Relaxed structures from a DFT study of Os on Mo's site in free-standing monolayer 2H-MoTe2

They can include metastable forms and reference structures, such as a clean host or a free molecule. Learned potentials proposed many of the starting structures, and made any amorphous part.

A slab (Mo80OsTe162, charge -1, net moment 1 μB), relaxed in r2SCAN+rVV10:
243
Lattice="31.8562 0 0 -15.9281 27.5883 0 0 0 20" pbc="T T F"
Te -1.75 5.167 8.136
Te 14.062 26.473 8.124
Te 7.087 2.034 8.221
Te 10.626 2.042 8.207
Te 14.165 2.041 8.207
Te 17.705 2.04 8.21
Te 21.246 2.038 8.209
Te 24.792 2.033 8.198
Te 3.56 2.062 8.195
Te 1.764 5.148 8.166
Te 5.297 5.126 8.222
Te 8.845 5.107 8.208
Te 12.391 5.106 8.21
Te 15.935 5.106 8.209
Te 19.479 5.104 8.207
Te 23.027 5.099 8.214
Te 26.582 5.098 8.225
Te -3.536 8.191 8.207
Te 0.007 8.193 8.229
Te 3.542 8.199 8.201
Te 7.078 8.181 8.207
Te 10.618 8.172 8.21
Te 14.162 8.17 8.208
Te 17.705 8.169 8.209
Te 21.248 8.168 8.21
Te 24.788 8.17 8.205
Te -5.307 11.248 8.21
Te 8.848 11.24 8.207
Te 12.389 11.235 8.209
Te 15.932 11.235 8.209
Te 19.473 11.235 8.208
Te 23.013 11.237 8.21
Te -1.769 11.258 8.202
Te 1.769 11.261 8.202
Te 5.307 11.25 8.21
Te -7.08 14.311 8.207
Te -3.542 14.315 8.207
Te -0.003 14.316 8.209
Te 3.535 14.314 8.205
Te 7.074 14.305 8.207
Te 10.616 14.3 8.208
Te 14.159 14.3 8.207
Te 17.7 14.302 8.21
Te 21.239 14.305 8.208
Te -8.853 17.377 8.212
Te -5.312 17.376 8.207
Te -1.774 17.377 8.205
Te 1.764 17.375 8.206
Te 5.3 17.368 8.206
Te 8.839 17.36 8.205
Te 12.383 17.362 8.212
Te 15.927 17.367 8.208
Te 19.466 17.372 8.205
Te -10.623 20.443 8.205
Te -7.079 20.439 8.204
Te -3.541 20.438 8.209
Te -0.004 20.436 8.206
Te 3.53 20.432 8.205
Te 7.063 20.423 8.208
Te 10.599 20.414 8.205
Te 14.149 20.421 8.199
Te 17.695 20.443 8.223
Te -12.395 23.52 8.193
Te -8.851 23.505 8.226
Te -5.303 23.499 8.204
Te -1.768 23.5 8.206
Te 1.765 23.498 8.208
Te 5.296 23.492 8.205
Te 8.82 23.476 8.198
Te 12.357 23.463 8.226
Te 15.921 23.489 8.199
Te 10.579 26.532 8.199
Te -10.575 26.554 8.158
Te -7.057 26.562 8.202
Te -3.529 26.563 8.208
Te 0.003 26.564 8.206
Te 3.536 26.561 8.205
Te 7.068 26.555 8.214
Te 28.36 2.002 8.25
Te -14.189 26.642 8.337
Te 0.003 1.921 8.395
Mo 3.71 0.031 10.001
Mo 14.168 -0.002 10.002
Mo 23.023 3.048 10.002
Mo 26.546 3.037 10.001
Mo 5.317 3.074 10.001
Mo 8.864 3.064 10.002
Mo 12.397 3.061 10.002
Mo 15.934 3.062 10.002
Mo 19.476 3.062 10.002
Mo -1.798 3.247 10.001
Mo 1.867 3.182 10.001
Mo -0.004 6.123 10.001
Mo 7.084 6.144 10.002
Mo 10.619 6.128 10.002
Mo 14.164 6.128 10.002
Mo 17.707 6.125 10.002
Mo 21.248 6.123 10.002
Mo 24.796 6.133 10.002
Mo -3.489 6.151 10.001
Mo 3.506 6.172 10.001
Mo -5.311 9.204 10.002
Mo -1.779 9.228 10.002
Mo 1.79 9.231 10.002
Mo 5.311 9.208 10.002
Mo 8.849 9.201 10.002
Mo 12.392 9.192 10.002
Mo 15.933 9.191 10.002
Mo 19.476 9.192 10.002
Mo 23.018 9.191 10.002
Mo -7.078 12.27 10.002
Mo -3.535 12.275 10.002
Mo -0.002 12.275 10.002
Mo 3.535 12.279 10.002
Mo 7.08 12.266 10.002
Mo 10.618 12.258 10.002
Mo 14.161 12.258 10.002
Mo 17.703 12.256 10.002
Mo 21.24 12.26 10.002
Mo -8.849 15.329 10.002
Mo -5.313 15.334 10.002
Mo -1.774 15.339 10.002
Mo 1.768 15.336 10.002
Mo 5.304 15.329 10.002
Mo 8.844 15.323 10.002
Mo 12.387 15.317 10.002
Mo 15.927 15.323 10.002
Mo 19.47 15.329 10.002
Mo -7.078 18.399 10.002
Mo -3.541 18.395 10.002
Mo -0.005 18.396 10.002
Mo 3.533 18.393 10.002
Mo 7.07 18.381 10.002
Mo 10.603 18.377 10.002
Mo 14.156 18.386 10.002
Mo 17.698 18.384 10.002
Mo 21.229 18.4 10.002
Mo -8.849 21.445 10.002
Mo 5.295 21.45 10.002
Mo 8.831 21.442 10.002
Mo 12.373 21.411 10.002
Mo -12.377 21.482 10.001
Mo -5.311 21.459 10.002
Mo -1.769 21.459 10.002
Mo 1.765 21.454 10.002
Mo 15.898 21.454 10.001
Mo -10.637 24.546 10.001
Mo -7.057 24.527 10.002
Mo -3.534 24.516 10.002
Mo -0.001 24.521 10.002
Mo 3.533 24.519 10.002
Mo 7.064 24.501 10.002
Mo 10.565 24.498 10.002
Mo 14.141 24.509 10.001
Mo 17.694 24.479 10
Os 15.659 27.311 10
Mo -8.83 27.548 10.001
Mo 12.386 27.452 10.001
Mo -5.294 27.586 10.002
Mo 1.772 27.582 10.002
Mo 5.299 27.582 10.002
Mo 8.841 27.583 10.002
Te 0.003 1.921 11.606
Te -14.19 26.642 11.664
Te 7.086 2.034 11.781
Te 10.626 2.042 11.797
Te 14.165 2.041 11.796
Te 17.705 2.04 11.794
Te 21.246 2.038 11.795
Te 24.792 2.033 11.805
Te 28.36 2.001 11.752
Te 3.559 2.062 11.807
Te 1.764 5.147 11.836
Te 5.297 5.126 11.78
Te 8.845 5.107 11.795
Te 12.391 5.106 11.793
Te 15.935 5.106 11.795
Te 19.479 5.104 11.796
Te 23.027 5.099 11.79
Te 26.582 5.097 11.777
Te -3.536 8.191 11.796
Te 0.007 8.193 11.774
Te 3.542 8.198 11.803
Te 7.078 8.181 11.797
Te 10.618 8.172 11.793
Te 14.162 8.17 11.796
Te 17.705 8.169 11.794
Te 21.248 8.168 11.794
Te 24.788 8.17 11.799
Te -5.307 11.248 11.793
Te 8.848 11.24 11.797
Te 12.389 11.235 11.794
Te 15.932 11.235 11.795
Te 19.473 11.235 11.796
Te 23.013 11.237 11.793
Te -1.769 11.258 11.802
Te 1.769 11.261 11.801
Te 5.307 11.25 11.794
Te -7.08 14.311 11.797
Te -3.542 14.315 11.796
Te -0.003 14.316 11.795
Te 3.535 14.314 11.799
Te 7.074 14.305 11.796
Te 10.616 14.3 11.795
Te 14.159 14.3 11.796
Te 17.7 14.302 11.793
Te 21.239 14.305 11.795
Te -8.853 17.377 11.792
Te -5.312 17.376 11.796
Te -1.774 17.377 11.798
Te 1.764 17.375 11.797
Te 5.3 17.368 11.797
Te 8.839 17.36 11.799
Te 12.383 17.361 11.792
Te 15.927 17.367 11.796
Te 19.466 17.372 11.798
Te -10.624 20.443 11.798
Te -7.079 20.439 11.799
Te -3.541 20.438 11.795
Te -0.004 20.436 11.797
Te 3.53 20.432 11.798
Te 7.063 20.423 11.795
Te 10.599 20.414 11.799
Te 14.149 20.421 11.804
Te 17.695 20.444 11.78
Te -12.395 23.52 11.809
Te -8.852 23.506 11.777
Te -5.303 23.499 11.8
Te -1.768 23.5 11.798
Te 1.765 23.498 11.796
Te 5.295 23.492 11.798
Te 8.82 23.476 11.805
Te 12.358 23.464 11.777
Te 15.921 23.49 11.802
Te 10.579 26.533 11.803
Te -10.576 26.554 11.844
Te -7.057 26.562 11.801
Te -3.529 26.563 11.795
Te 0.003 26.564 11.797
Te 3.536 26.561 11.799
Te 7.068 26.555 11.79
Te -1.75 5.167 11.866
Te 14.063 26.474 11.876
